Relaxed point defects in Zn5Mg3Pt4O16 (P2)

Each is one defect in a periodic cell, named by the atoms that it adds and removes. Nearby atoms may have rearranged, and its site needn't be the most stable one. Unless it was free, the lattice is the bulk crystal's, which may come from another functional.

O in place of one Zn atom (Mg12O65Pt16Zn19, charge -3, atomic moments summing to 0.9 μB), loosely relaxed in r2SCAN:
112
Lattice="0 12.0089 0 -6.0161 6.0045 -8.5191 -6.0395 6.0045 8.5147" pbc="T T T"
Mg -7.217 17.989 -6.677
Pt -7.481 8.99 -6.407
Mg -7.47 11.994 -6.405
O -6.12 13.514 -6.419
O -6.132 7.557 -6.269
O -6.107 10.478 -6.334
Pt -7.496 14.985 -6.334
O -6.08 16.373 -6.159
Zn -4.488 7.55 -5.347
Zn -4.519 13.552 -5.309
O -7.53 9.164 -4.37
Mg -6.034 10.585 -4.271
Pt -3.019 10.59 -4.254
O -7.565 11.93 -4.347
O -7.548 15.147 -4.312
O -7.564 17.928 -4.33
O -4.467 5.96 -4.185
O -4.504 9.188 -4.153
O -4.504 11.952 -4.18
O -4.496 15.193 -4.158
Pt -9.027 16.563 -4.236
Mg -6.038 16.627 -4.215
Zn -7.515 7.521 -3.248
Zn -7.577 13.498 -3.182
O -9.195 10.47 -2.304
O -3.134 4.548 -2.23
O -5.963 10.51 -2.205
O -3.145 10.538 -2.243
O -9.173 16.52 -2.2
O -5.925 16.564 -2.198
Mg -4.566 6.064 -2.14
O -5.926 7.582 -2.082
Pt -4.551 9.062 -2.131
Mg -4.619 12.043 -2.113
O -5.939 13.62 -2.106
Pt -4.554 15.082 -2.14
O -3.134 7.569 -2.035
O -9.187 13.499 -2.026
O -3.198 13.558 -2.036
O -9.153 19.505 -2.031
Zn -7.623 10.588 -1.065
Zn -7.536 16.579 -1.085
Zn -1.494 4.423 -1.039
Zn -1.355 10.523 -1.036
O -9.842 11.763 -0.161
O -10.55 20.855 -0.163
O -4.482 6.127 -0.101
O -4.479 8.922 -0.106
O -4.609 12.161 -0.077
O -10.466 14.849 -0.12
O -4.495 15.02 -0.13
O -10.481 18.08 -0.074
Zn -6.03 7.444 -0.004
Pt -3.01 7.492 -0.002
Pt -8.966 13.482 -0.016
Pt -3.086 13.486 0.006
Zn -6.024 13.562 -0.001
Pt -9.047 19.5 -0.008
O -12.05 23.619 -0.007
O -1.59 2.848 0.111
O -1.576 6.075 0.065
O -7.582 8.924 0.099
O -2.186 11.784 0.147
O -7.436 12.165 0.071
O -7.567 15.021 0.124
O -7.576 18.136 0.093
O -1.509 8.849 0.154
Zn -10.561 16.426 1.029
Zn -10.699 22.536 1.028
Zn -4.522 4.571 1.077
Zn -4.442 10.583 1.06
O -2.904 7.5 2.021
O -2.868 13.503 2.016
O -8.859 13.557 2.028
O -8.925 19.58 2.025
O -6.132 7.582 2.076
Pt -7.504 9.061 2.123
Mg -7.436 12.045 2.108
O -6.117 13.62 2.102
Pt -7.503 15.081 2.133
Mg -7.493 18.073 2.133
O -2.883 4.514 2.188
O -8.91 10.539 2.239
O -6.095 10.51 2.2
O -8.923 16.557 2.224
O -6.133 16.564 2.19
O -2.862 10.475 2.291
Zn -4.54 7.52 3.238
Zn -4.476 13.498 3.174
O -7.554 9.189 4.146
Pt -3.029 4.554 4.226
O -7.552 11.953 4.173
O -7.56 15.192 4.151
Mg -6.018 16.628 4.207
O -7.591 17.97 4.178
O -4.492 5.919 4.316
Pt -9.039 10.592 4.25
Mg -6.023 10.585 4.264
O -4.491 11.929 4.336
O -4.507 15.147 4.302
O -4.525 9.165 4.362
Zn -7.568 7.55 5.34
Zn -7.538 13.553 5.302
O -5.975 16.373 6.151
O -5.925 7.554 6.262
O -5.947 10.476 6.326
Pt -4.56 14.982 6.325
Pt -4.573 8.986 6.399
Mg -4.586 11.992 6.396
O -5.937 13.512 6.412
Mg -4.843 5.977 6.682
Zn -6.04 13.368 8.513

O in place of one Zn atom (Mg12O65Pt16Zn19, charge +1, atomic moments summing to 0.9 μB), loosely relaxed in r2SCAN:
112
Lattice="0 12.0089 0 -6.0161 6.0045 -8.5191 -6.0395 6.0045 8.5147" pbc="T T T"
O -6.127 7.526 -6.454
Pt -7.496 9.002 -6.391
Mg -7.462 12.004 -6.385
O -6.12 13.53 -6.418
Pt -7.496 14.993 -6.372
O -6.122 10.47 -6.314
O -6.134 16.483 -6.304
Mg -7.457 18.02 -6.254
Zn -4.496 7.494 -5.321
Zn -4.508 13.509 -5.321
O -7.547 9.141 -4.366
Pt -3.013 4.545 -4.26
Pt -9.032 10.548 -4.264
Pt -3.017 10.547 -4.262
Mg -6.027 10.566 -4.264
O -7.56 11.913 -4.329
O -7.544 15.164 -4.332
Pt -9.04 16.554 -4.254
O -7.557 17.918 -4.271
O -4.495 5.909 -4.19
O -4.517 9.136 -4.167
O -4.5 11.91 -4.211
O -4.507 15.148 -4.159
Mg -6.021 16.558 -4.241
Zn -7.541 7.518 -3.174
Zn -7.527 13.515 -3.211
O -3.26 10.491 -2.308
O -3.148 4.49 -2.236
O -9.146 10.486 -2.239
O -5.945 10.457 -2.213
O -9.177 16.512 -2.236
O -5.929 16.483 -2.196
Mg -4.581 5.999 -2.134
O -5.938 7.538 -2.062
Pt -4.552 8.999 -2.133
Mg -4.608 12.011 -2.148
O -5.93 13.542 -2.077
Pt -4.56 15.014 -2.142
O -3.146 7.506 -2.017
O -9.16 13.541 -2.028
O -3.156 13.515 -2.036
O -9.188 19.538 -2.029
Zn -1.506 4.488 -1.093
Zn -7.515 10.484 -1.062
Zn -7.526 16.504 -1.078
O -1.508 11.052 -0.672
O -4.489 6.06 -0.093
O -4.495 8.87 -0.112
O -10.508 12.101 -0.073
O -4.468 12.072 -0.088
O -10.471 14.938 -0.114
O -4.487 14.877 -0.121
O -10.509 18.106 -0.088
O -10.523 20.908 -0.135
Zn -6.028 7.369 0.008
Pt -3.018 7.445 0.013
Zn -0.022 7.392 -0.003
Zn -6.038 13.366 -0.004
Zn -11.955 13.527 0.027
Pt -9.03 13.477 -0.002
Pt -3.028 13.471 -0.008
Pt -9.051 19.488 -0.007
O -1.523 2.857 0.107
O -1.575 6.041 0.085
O -7.559 8.87 0.117
O -7.606 12.067 0.08
O -1.567 12.082 0.139
O -7.55 14.879 0.105
O -7.614 18.088 0.074
O -1.536 8.773 0.172
Zn -4.515 10.481 1.073
Zn -10.558 16.549 1.09
Zn -4.528 16.51 1.067
Zn -10.591 22.514 1.071
O -2.888 7.49 2.044
O -8.908 13.522 2.022
O -2.878 13.501 2.023
O -8.916 19.531 2.018
O -6.132 7.538 2.083
Pt -7.504 9.013 2.136
Mg -7.48 12.006 2.134
O -6.134 13.546 2.068
Pt -7.504 15.017 2.124
Mg -7.488 18.021 2.121
O -2.886 4.487 2.232
O -8.92 10.5 2.23
O -6.123 10.48 2.2
O -2.875 10.505 2.236
O -8.904 16.51 2.218
O -6.13 16.491 2.177
Zn -4.527 7.51 3.197
Zn -4.534 13.493 3.185
O -7.552 9.147 4.162
O -7.579 11.924 4.188
O -7.555 15.154 4.15
Mg -6.042 16.573 4.194
O -7.58 17.916 4.176
O -4.492 5.905 4.342
Mg -6.042 10.579 4.253
O -4.501 11.919 4.33
O -4.507 15.139 4.332
O -4.523 9.147 4.359
Zn -7.563 13.525 5.324
Zn -7.544 19.499 5.315
O -5.777 16.479 6.198
O -5.942 10.486 6.31
Mg -4.543 6.046 6.401
Pt -4.563 9.024 6.382
Mg -4.598 12.01 6.381
O -5.924 13.565 6.414
Pt -4.563 15.023 6.362
O -5.941 7.544 6.466

O in place of one Pt atom (Mg12O65Pt15Zn20, charge -2), loosely relaxed in r2SCAN:
112
Lattice="0 12.0089 0 -6.0161 6.0045 -8.5191 -6.0395 6.0045 8.5147" pbc="T T T"
O -6.112 13.572 -6.46
O -6.095 7.541 -6.426
Pt -7.476 9.013 -6.402
Mg -7.447 12.015 -6.409
Pt -7.489 15.041 -6.411
Mg -7.448 18.041 -6.407
O -6.096 10.484 -6.331
O -6.111 16.507 -6.322
Zn -4.475 7.549 -5.298
Zn -4.515 13.514 -5.317
O -7.515 9.153 -4.369
O -7.546 11.914 -4.375
O -7.513 15.196 -4.405
O -7.548 17.951 -4.352
Mg -6.02 10.599 -4.278
Pt -3.018 4.543 -4.218
O -4.502 5.91 -4.156
Pt -3.017 10.579 -4.236
O -4.503 11.948 -4.174
O -4.532 15.16 -4.157
Mg -6.029 16.602 -4.247
O -4.534 9.198 -4.117
Zn -7.534 7.508 -3.208
Zn -7.577 13.549 -3.232
O -9.237 13.565 -2.38
O -9.159 10.486 -2.296
O -9.162 16.522 -2.266
O -3.162 4.498 -2.199
O -5.941 10.506 -2.2
O -3.155 10.536 -2.2
O -5.951 16.491 -2.196
Mg -4.6 6.013 -2.121
O -5.938 7.569 -2.066
Pt -4.561 9.039 -2.112
Mg -4.604 12.038 -2.116
O -5.955 13.55 -2.099
Pt -4.572 15.019 -2.124
O -3.17 7.534 -2.027
O -3.155 13.525 -2.028
O -9.179 19.523 -2.038
Zn -7.554 10.39 -1.155
Zn -1.471 4.481 -1.077
Zn -1.467 10.536 -1.088
Zn -7.558 16.412 -1.013
O -10.634 14.928 -0.186
O -4.458 6.084 -0.079
O -4.503 8.892 -0.088
O -10.27 11.844 -0.15
O -4.544 12.127 -0.067
O -4.488 14.873 -0.112
O -10.485 18.083 -0.085
O -10.541 20.867 -0.132
Zn -6.028 7.363 0.021
Pt -3.016 7.485 -0.006
O -9.063 12.68 0.05
Zn -11.906 13.461 0.022
Zn -6.206 13.458 -0.039
Pt -3.019 13.478 -0.004
Pt -9.046 19.47 -0.006
O -1.549 2.865 0.105
O -1.575 6.082 0.067
O -7.557 8.866 0.119
O -1.532 8.893 0.083
O -7.802 11.878 0.123
O -1.495 12.125 0.064
O -7.601 18.089 0.074
O -7.447 14.945 0.187
Zn -10.525 16.407 1.004
Zn -4.564 10.537 1.083
Zn -4.559 16.491 1.064
Zn -10.543 22.387 1.145
O -2.864 7.532 2.016
O -2.879 13.526 2.022
O -8.911 19.529 2.025
O -6.128 7.563 2.091
Pt -7.509 9.024 2.146
O -6.158 13.536 2.08
Mg -7.471 18.013 2.129
O -2.868 4.498 2.19
O -6.171 10.529 2.199
O -2.879 10.534 2.198
Mg -7.581 12.089 2.202
Pt -7.522 15.029 2.16
O -6.11 16.534 2.187
O -8.93 10.494 2.28
O -8.921 16.53 2.262
O -8.829 13.578 2.42
Zn -4.492 7.528 3.223
Zn -4.55 13.507 3.162
Pt -3.014 4.54 4.209
O -4.509 5.877 4.244
O -7.552 9.145 4.172
Pt -3.014 10.573 4.235
O -7.549 15.212 4.227
Mg -6.037 16.59 4.236
O -7.574 17.946 4.191
O -4.515 9.193 4.292
Mg -6.029 10.575 4.276
O -7.554 11.874 4.269
O -4.495 11.934 4.319
O -4.519 15.15 4.336
Zn -7.583 13.536 5.274
Zn -7.519 7.506 5.351
Mg -4.483 6.08 6.309
O -5.952 10.514 6.324
O -5.897 16.534 6.313
O -5.908 7.525 6.437
Pt -4.539 9.014 6.357
Mg -4.6 12.003 6.38
O -5.947 13.562 6.414
Pt -4.566 15.023 6.361
Zn -6.045 13.362 8.484

O in place of one Pt atom (Mg12O65Pt15Zn20, charge -4), loosely relaxed in r2SCAN:
112
Lattice="0 12.0089 0 -6.0161 6.0045 -8.5191 -6.0395 6.0045 8.5147" pbc="T T T"
O -6.129 13.575 -6.452
O -6.1 7.561 -6.379
Pt -7.464 9.041 -6.394
Mg -7.472 12.047 -6.398
Pt -7.51 15.068 -6.387
Mg -7.449 18.038 -6.414
O -6.107 10.531 -6.311
O -6.109 16.501 -6.286
Zn -4.416 7.54 -5.326
Zn -4.54 13.522 -5.317
O -7.544 9.17 -4.366
O -7.577 11.939 -4.368
O -7.516 15.199 -4.378
Mg -6.042 10.61 -4.266
Pt -3.025 10.569 -4.263
Pt -9.024 16.585 -4.274
O -7.545 17.967 -4.341
Pt -3.003 4.545 -4.197
O -4.482 5.924 -4.157
O -4.537 9.19 -4.158
O -4.502 11.948 -4.187
O -4.526 15.166 -4.154
Mg -6.023 16.616 -4.244
Zn -7.547 7.538 -3.207
Zn -7.616 13.558 -3.194
O -9.192 10.476 -2.331
O -3.152 4.526 -2.164
O -5.97 10.488 -2.246
O -3.159 10.525 -2.234
O -9.21 13.559 -2.205
O -5.927 13.567 -2.158
O -9.156 16.54 -2.234
O -5.933 16.502 -2.2
Mg -4.592 6.026 -2.117
O -5.945 7.56 -2.089
Pt -4.586 9.043 -2.143
Mg -4.612 12.032 -2.133
Mg -10.517 12.076 -2.145
O -3.122 13.545 -2.055
Pt -10.541 15.026 -2.118
Pt -4.55 15.028 -2.128
O -3.17 7.542 -2.022
O -9.185 19.528 -2.037
Zn -1.463 4.511 -1.055
Zn -1.47 10.566 -1.08
Zn -7.69 10.587 -1.033
Zn -7.548 16.422 -1.026
O -10.718 11.801 -0.164
O -4.334 12.161 -0.155
O -4.482 6.11 -0.074
O -4.554 8.917 -0.122
Zn -6.192 13.433 -0.084
O -4.454 14.876 -0.119
O -10.6 14.966 -0.146
O -10.519 18.086 -0.091
O -10.561 20.841 -0.143
Zn -6.055 7.398 0.009
Zn -0.025 7.381 -0.017
Pt -3.046 7.52 0
O -9.17 11.675 0.044
Pt -2.934 13.516 -0.036
Pt -9.062 19.462 -0.004
O -1.47 2.927 0.123
O -1.598 6.123 0.079
O -1.556 8.925 0.101
O -1.449 12.154 0.056
Zn -11.8 13.464 0.092
O -7.605 18.086 0.071
O -7.587 8.842 0.155
O -6.778 11.628 0.228
O -7.379 14.955 0.155
Zn -5.046 10.684 0.836
Zn -10.546 16.445 1.025
Zn -4.56 16.491 1.047
Zn -10.533 22.368 1.136
O -2.896 7.559 2.024
Mg -7.637 12.04 1.974
O -2.847 13.549 2.001
O -8.95 19.489 2.022
O -6.142 7.517 2.103
O -6.159 13.541 2.114
Pt -7.518 15.01 2.124
Mg -7.48 17.993 2.113
O -2.871 4.523 2.169
Pt -7.522 8.973 2.192
O -2.874 10.549 2.231
O -8.869 13.565 2.191
O -8.925 16.525 2.231
O -6.106 16.52 2.19
O -8.93 10.439 2.333
O -6.137 10.373 2.384
Zn -4.539 13.492 3.137
Zn -4.523 7.563 3.221
Pt -3.04 4.555 4.202
O -7.562 9.128 4.22
O -7.571 11.899 4.232
O -7.581 15.18 4.188
Mg -6.045 16.582 4.218
O -7.58 17.934 4.175
O -4.523 5.908 4.267
O -4.489 9.182 4.349
Mg -6.035 10.587 4.321
O -4.485 11.948 4.335
O -4.528 15.149 4.318
Zn -7.585 13.527 5.276
Zn -7.494 7.486 5.352
O -5.954 16.489 6.245
O -5.945 10.528 6.336
Pt -4.586 15.018 6.346
O -5.902 7.548 6.435
Mg -4.594 12.01 6.39
O -5.964 13.55 6.415

O in place of one Pt atom (Mg12O65Pt15Zn20, charge -6), loosely relaxed in r2SCAN:
112
Lattice="0 12.0089 0 -6.0161 6.0045 -8.5191 -6.0395 6.0045 8.5147" pbc="T T T"
O -6.119 7.507 -6.445
Pt -7.465 9.003 -6.385
Mg -7.478 12.011 -6.367
O -6.203 13.557 -6.433
Mg -7.497 18.009 -6.405
O -6.104 10.496 -6.316
O -6.204 16.477 -6.309
Zn -4.421 7.512 -5.413
Zn -4.585 13.463 -5.314
O -7.481 9.115 -4.354
O -7.603 15.157 -4.368
Pt -3.077 4.574 -4.251
Mg -5.992 10.561 -4.28
O -7.524 11.926 -4.313
Mg -6.08 16.577 -4.271
O -7.6 17.928 -4.336
O -4.561 5.934 -4.191
O -4.508 9.118 -4.2
Pt -8.985 10.534 -4.184
O -4.494 11.89 -4.219
O -4.573 15.168 -4.232
Zn -7.581 13.526 -3.163
Zn -7.561 19.504 -3.186
O -3.157 10.431 -2.279
O -5.897 13.505 -2.272
O -3.173 4.495 -2.225
Mg -4.624 5.989 -2.157
Pt -4.572 8.976 -2.157
O -5.953 10.445 -2.227
O -9.158 10.49 -2.162
Mg -4.607 11.996 -2.184
Pt -4.58 14.977 -2.194
O -9.225 16.523 -2.236
O -5.964 16.464 -2.24
O -5.969 7.513 -2.07
O -3.173 7.481 -2.054
O -9.218 13.543 -2.051
O -3.14 13.512 -2.098
Pt -10.594 21.037 -2.05
O -9.196 19.509 -2.029
Zn -1.539 4.489 -1.082
Zn -1.57 10.474 -1.117
Zn -7.569 16.444 -1.079
Zn -7.5 10.543 -1.025
O -4.227 11.938 -0.286
O -4.445 6.025 -0.171
O -4.445 14.863 -0.219
O -4.541 8.832 -0.149
O -10.522 12.073 -0.071
Pt -2.985 13.447 -0.065
O -10.554 14.891 -0.114
O -7.607 14.857 -0.058
O -10.548 18.047 -0.093
Pt -3.057 7.447 -0.032
Zn -0.046 7.366 0.014
Zn -12.044 13.389 0.005
Pt -9.039 13.48 0.01
O -7.631 18.087 0.011
Pt -9.104 19.451 -0.005
O -10.595 20.858 -0.008
O -1.521 2.904 0.115
O -1.589 6.052 0.091
Zn -6.028 7.337 0.062
O -7.668 8.885 0.108
O -1.592 8.877 0.117
O -7.634 12.078 0.084
O -1.526 12.061 0.056
Zn -6.101 14.066 0.77
Zn -10.465 16.467 1.137
Zn -4.505 16.465 1.146
Zn -10.637 22.542 1.083
Zn -4.766 10.968 1.243
O -5.673 12.609 1.932
O -2.951 7.482 2.004
O -6.322 7.701 2.038
O -8.938 13.419 1.987
O -2.814 13.5 1.973
O -9.047 19.489 2.004
Pt -7.686 9.036 2.131
Pt -1.577 9.012 2.131
Mg -7.534 12.037 2.122
Mg -7.534 18.006 2.092
O -2.964 10.531 2.241
O -8.928 16.625 2.218
O -5.658 17.522 2.217
O -2.792 4.512 2.301
O -6.303 10.369 2.252
O -9.067 10.575 2.264
O -5.357 15.101 2.255
Zn -4.72 7.097 2.993
Zn -4.549 13.569 3.149
Mg -5.964 16.328 3.781
O -7.647 9.154 4.17
Mg -6.084 10.587 4.239
O -7.621 11.927 4.226
O -7.527 15.189 4.247
Pt -9.009 16.505 4.193
O -7.545 17.877 4.156
Pt -3.085 10.557 4.264
O -4.572 9.155 4.355
O -4.524 11.943 4.383
O -4.403 5.885 4.485
O -4.424 15.133 4.518
Zn -7.544 19.459 5.249
Zn -7.564 13.612 5.259
O -5.994 10.493 6.299
Mg -4.626 5.992 6.425
O -5.973 7.547 6.426
Pt -4.6 9.018 6.374
Mg -4.641 12.021 6.391
O -5.967 13.557 6.471
O -5.93 16.493 6.451

O in place of one Pt atom (Mg12O65Pt15Zn20, charge -1, atomic moments summing to 0.9 μB), loosely relaxed in r2SCAN:
112
Lattice="0 12.0089 0 -6.0161 6.0045 -8.5191 -6.0395 6.0045 8.5147" pbc="T T T"
O -6.116 13.571 -6.453
O -6.101 7.545 -6.428
Pt -7.485 9.018 -6.396
Mg -7.454 12.018 -6.405
Pt -7.493 15.04 -6.405
Mg -7.456 18.039 -6.404
O -6.105 10.486 -6.325
O -6.114 16.506 -6.323
Zn -4.488 7.545 -5.297
Zn -4.515 13.512 -5.316
O -7.523 9.155 -4.366
O -7.555 11.92 -4.364
O -7.521 15.189 -4.395
O -7.554 17.946 -4.35
Mg -6.021 10.597 -4.274
Mg -6.028 16.602 -4.252
Pt -3.014 4.544 -4.224
O -4.493 5.916 -4.165
Pt -3.015 10.57 -4.242
O -4.495 11.941 -4.176
O -4.524 15.162 -4.159
O -4.526 9.187 -4.129
Zn -7.566 13.547 -3.23
Zn -7.533 19.516 -3.208
O -9.16 10.494 -2.285
O -9.226 13.58 -2.307
O -9.163 16.514 -2.257
O -3.155 4.499 -2.207
O -5.935 10.502 -2.2
O -3.146 10.53 -2.21
O -5.942 16.492 -2.202
Mg -4.594 6.014 -2.122
O -5.934 7.568 -2.071
Pt -4.555 9.036 -2.119
Mg -4.594 12.035 -2.12
O -5.95 13.552 -2.099
Pt -4.565 15.022 -2.128
O -3.163 7.533 -2.026
O -3.15 13.528 -2.028
O -9.176 19.523 -2.036
Zn -7.546 10.374 -1.16
Zn -1.472 4.482 -1.08
Zn -1.47 10.533 -1.083
Zn -7.544 16.442 -1.034
O -10.64 14.946 -0.176
O -4.462 6.08 -0.074
O -4.499 8.89 -0.096
O -10.264 11.878 -0.121
O -4.537 12.125 -0.07
O -4.488 14.879 -0.115
O -10.488 18.085 -0.086
O -10.534 20.869 -0.128
Zn -6.028 7.365 0.014
Pt -3.017 7.48 -0.004
O -9.054 12.706 0.025
Zn -11.931 13.467 0.029
Zn -6.172 13.464 -0.046
Pt -3.02 13.481 -0.003
Pt -9.045 19.468 -0.006
O -1.55 2.871 0.109
O -1.572 6.079 0.067
O -7.559 8.864 0.119
O -1.536 8.892 0.09
O -7.806 11.901 0.101
O -1.5 12.127 0.064
O -7.6 18.088 0.077
O -7.444 14.957 0.173
Zn -10.542 16.438 1.023
Zn -4.561 10.532 1.078
Zn -4.56 16.491 1.073
Zn -10.544 22.375 1.154
O -2.87 7.533 2.018
O -2.885 13.529 2.022
O -8.913 19.528 2.025
O -6.133 7.557 2.086
Pt -7.51 9.021 2.143
O -6.165 13.529 2.061
Pt -7.525 15.014 2.129
Mg -7.477 18.014 2.131
O -2.877 4.501 2.2
O -6.169 10.522 2.193
O -2.886 10.53 2.206
Mg -7.564 12.069 2.188
O -8.922 16.518 2.249
O -6.131 16.499 2.197
O -8.925 10.499 2.273
O -8.85 13.587 2.324
Zn -4.506 7.53 3.205
Zn -4.552 13.51 3.163
Pt -3.017 4.542 4.218
O -7.55 9.148 4.17
Pt -3.017 10.568 4.239
O -7.564 11.898 4.248
O -7.552 15.189 4.194
Mg -6.038 16.587 4.248
O -7.572 17.941 4.192
O -4.505 5.894 4.262
O -4.514 9.178 4.322
Mg -6.031 10.578 4.265
O -4.499 11.933 4.318
O -4.521 15.152 4.341
Zn -7.519 7.507 5.349
Zn -7.564 13.536 5.303
Mg -4.501 6.065 6.32
O -5.937 10.49 6.314
O -5.898 16.528 6.32
Pt -4.539 9.005 6.387
Mg -4.595 12.006 6.379
O -5.939 13.561 6.424
Pt -4.56 15.024 6.367
O -5.904 7.522 6.452
Zn -6.045 13.367 8.495

O in place of one Pt atom (Mg12O65Pt15Zn20, charge -3, atomic moments summing to 0.9 μB), loosely relaxed in r2SCAN:
112
Lattice="0 12.0089 0 -6.0161 6.0045 -8.5191 -6.0395 6.0045 8.5147" pbc="T T T"
O -6.134 13.582 -6.451
O -6.102 7.562 -6.39
Pt -7.467 9.045 -6.391
Mg -7.476 12.05 -6.396
Pt -7.52 15.066 -6.392
Mg -7.464 18.039 -6.412
O -6.109 10.531 -6.314
O -6.122 16.505 -6.29
Zn -4.435 7.533 -5.332
Zn -4.541 13.522 -5.319
O -7.542 9.17 -4.364
O -7.575 11.942 -4.36
O -7.527 15.2 -4.38
Mg -6.036 10.607 -4.269
Pt -3.019 10.561 -4.272
O -7.556 17.965 -4.343
Pt -3.008 4.544 -4.209
O -4.481 5.926 -4.168
O -4.527 9.18 -4.169
O -4.492 11.942 -4.192
O -4.527 15.167 -4.157
Mg -6.029 16.616 -4.247
Zn -7.547 7.536 -3.206
Zn -7.601 13.561 -3.202
O -9.186 10.485 -2.306
O -5.961 10.486 -2.252
O -3.15 4.525 -2.178
O -3.153 10.523 -2.245
O -9.212 13.569 -2.21
O -5.928 13.567 -2.153
O -9.155 16.534 -2.227
O -5.933 16.502 -2.2
Mg -4.59 6.026 -2.12
O -5.941 7.559 -2.092
Pt -4.579 9.039 -2.149
Mg -4.604 12.031 -2.138
Mg -10.526 12.071 -2.15
O -3.121 13.549 -2.052
Pt -10.537 15.021 -2.108
Pt -4.551 15.03 -2.13
O -3.166 7.538 -2.023
O -9.184 19.529 -2.036
Zn -1.469 4.514 -1.058
Zn -1.479 10.562 -1.083
Zn -7.661 10.572 -1.04
Zn -7.542 16.437 -1.037
O -4.342 12.169 -0.153
O -4.483 6.105 -0.072
O -4.552 8.916 -0.129
O -10.685 11.828 -0.141
Zn -6.175 13.412 -0.088
O -4.458 14.882 -0.12
O -10.612 14.974 -0.147
O -10.524 18.088 -0.093
O -10.553 20.846 -0.138
Zn -6.056 7.399 0.003
Zn -0.029 7.386 -0.014
Pt -3.047 7.518 0.001
O -9.171 11.781 0.05
Pt -2.938 13.521 -0.033
Pt -9.061 19.459 -0.004
O -1.472 2.931 0.125
O -1.6 6.12 0.079
O -1.56 8.924 0.099
O -1.455 12.154 0.054
Zn -11.835 13.468 0.081
O -7.605 18.082 0.073
O -7.592 8.842 0.152
O -6.782 11.613 0.234
O -7.39 14.947 0.15
Zn -5.01 10.673 0.853
Zn -10.552 16.468 1.03
Zn -4.558 16.493 1.053
Zn -10.552 22.359 1.143
O -2.901 7.557 2.024
Mg -7.58 12.007 2.013
O -2.853 13.555 2.003
O -8.949 19.489 2.021
O -6.143 7.516 2.101
O -6.155 13.54 2.102
Pt -7.526 14.995 2.102
Mg -7.483 17.994 2.116
O -2.876 4.523 2.187
Pt -7.524 8.972 2.19
O -2.894 10.545 2.232
O -8.849 13.549 2.196
O -8.927 16.512 2.218
O -6.127 16.489 2.191
O -8.933 10.442 2.315
O -6.134 10.371 2.386
Zn -4.535 13.501 3.145
Zn -4.528 7.564 3.217
Pt -3.033 4.558 4.214
O -7.567 9.128 4.216
Pt -3.018 10.581 4.25
O -7.577 11.906 4.22
O -7.571 15.169 4.161
Mg -6.043 16.582 4.227
O -7.575 17.93 4.174
O -4.518 5.912 4.274
Mg -6.039 10.583 4.324
O -4.495 11.949 4.335
O -4.523 15.154 4.327
O -4.495 9.176 4.369
Zn -7.497 7.486 5.35
Zn -7.577 13.526 5.286
O -5.937 10.511 6.337
O -5.946 16.494 6.258
O -5.9 7.547 6.445
Mg -4.594 12.014 6.388
O -5.96 13.554 6.418
Pt -4.581 15.019 6.354

O in place of one Pt atom (Mg12O65Pt15Zn20, charge -5, atomic moments summing to 0.9 μB), loosely relaxed in r2SCAN:
112
Lattice="0 12.0089 0 -6.0161 6.0045 -8.5191 -6.0395 6.0045 8.5147" pbc="T T T"
O -6.131 7.513 -6.444
Pt -7.473 9.009 -6.389
Mg -7.475 12.014 -6.375
O -6.191 13.561 -6.442
Mg -7.5 18.012 -6.406
O -6.112 10.494 -6.322
O -6.193 16.477 -6.32
Zn -4.435 7.513 -5.404
Zn -4.567 13.463 -5.328
O -7.499 9.123 -4.359
O -7.596 15.156 -4.377
Pt -3.059 4.557 -4.256
Mg -5.999 10.565 -4.281
O -7.539 11.926 -4.317
Mg -6.073 16.576 -4.278
O -7.6 17.928 -4.339
O -4.543 5.919 -4.198
O -4.521 9.121 -4.196
Pt -8.994 10.54 -4.198
O -4.505 11.9 -4.219
O -4.561 15.159 -4.228
Zn -7.575 13.532 -3.165
Zn -7.562 19.506 -3.194
O -3.167 10.445 -2.267
O -3.17 4.498 -2.233
Mg -4.619 5.989 -2.161
Pt -4.575 8.983 -2.155
O -5.958 10.45 -2.228
O -9.153 10.485 -2.175
Mg -4.616 12.001 -2.178
O -5.905 13.519 -2.244
Pt -4.577 14.983 -2.195
O -9.227 16.517 -2.248
O -5.96 16.467 -2.243
O -5.967 7.514 -2.083
O -9.213 13.536 -2.052
O -3.143 13.514 -2.092
Pt -10.59 21.03 -2.068
O -3.181 7.484 -2.045
O -9.194 19.51 -2.022
Zn -1.534 4.489 -1.084
Zn -1.561 10.474 -1.129
Zn -7.577 16.448 -1.099
Zn -7.496 10.552 -1.023
O -4.282 11.98 -0.264
O -4.458 6.033 -0.156
O -4.447 14.875 -0.216
O -4.538 8.841 -0.147
O -10.524 12.053 -0.066
Pt -2.994 13.452 -0.064
O -10.561 14.882 -0.12
O -7.639 14.871 -0.063
O -10.537 18.054 -0.092
Zn -6.038 7.358 0.018
Zn -0.042 7.363 0.005
Pt -3.059 7.453 -0.028
Zn -12.045 13.382 0.008
Pt -9.047 13.475 0.011
O -7.621 18.079 0.016
Pt -9.088 19.45 0.001
O -10.578 20.86 -0.035
O -1.527 2.9 0.112
O -1.592 6.054 0.086
O -7.64 8.878 0.114
O -1.587 8.875 0.107
O -7.621 12.087 0.094
O -1.541 12.062 0.052
Zn -6.115 14.035 0.664
Zn -4.475 4.472 1.106
Zn -10.476 16.459 1.13
Zn -10.608 22.525 1.094
Zn -4.747 10.98 1.257
O -2.946 7.483 2.007
O -6.261 7.632 2.026
O -5.686 12.708 1.964
O -8.962 13.393 1.986
O -2.837 13.514 1.98
O -9.001 19.492 2.01
Pt -7.625 9.006 2.135
Pt -1.568 9.014 2.122
Mg -7.534 12.048 2.138
Mg -7.543 17.953 2.087
O -2.957 10.534 2.235
O -5.458 15.155 2.207
O -8.957 16.616 2.23
O -2.809 4.515 2.286
O -6.268 10.387 2.259
O -9.008 10.519 2.253
O -5.683 17.382 2.277
Zn -4.688 7.145 3.041
Zn -4.545 13.61 3.175
Mg -6.019 16.406 4.005
O -7.619 9.139 4.168
O -7.612 11.917 4.229
Pt -9.031 16.505 4.203
O -7.562 17.883 4.168
O -4.564 9.142 4.348
Mg -6.072 10.583 4.253
Pt -3.08 10.553 4.255
O -7.555 15.179 4.264
O -4.518 11.941 4.375
O -4.414 5.895 4.484
O -4.438 15.133 4.49
Zn -7.579 13.597 5.27
Zn -7.543 19.46 5.27
O -5.988 10.486 6.304
Mg -4.611 5.991 6.435
O -5.966 7.536 6.432
Pt -4.597 9.008 6.371
Mg -4.636 12.014 6.39
O -5.939 16.486 6.364
O -5.962 13.554 6.463
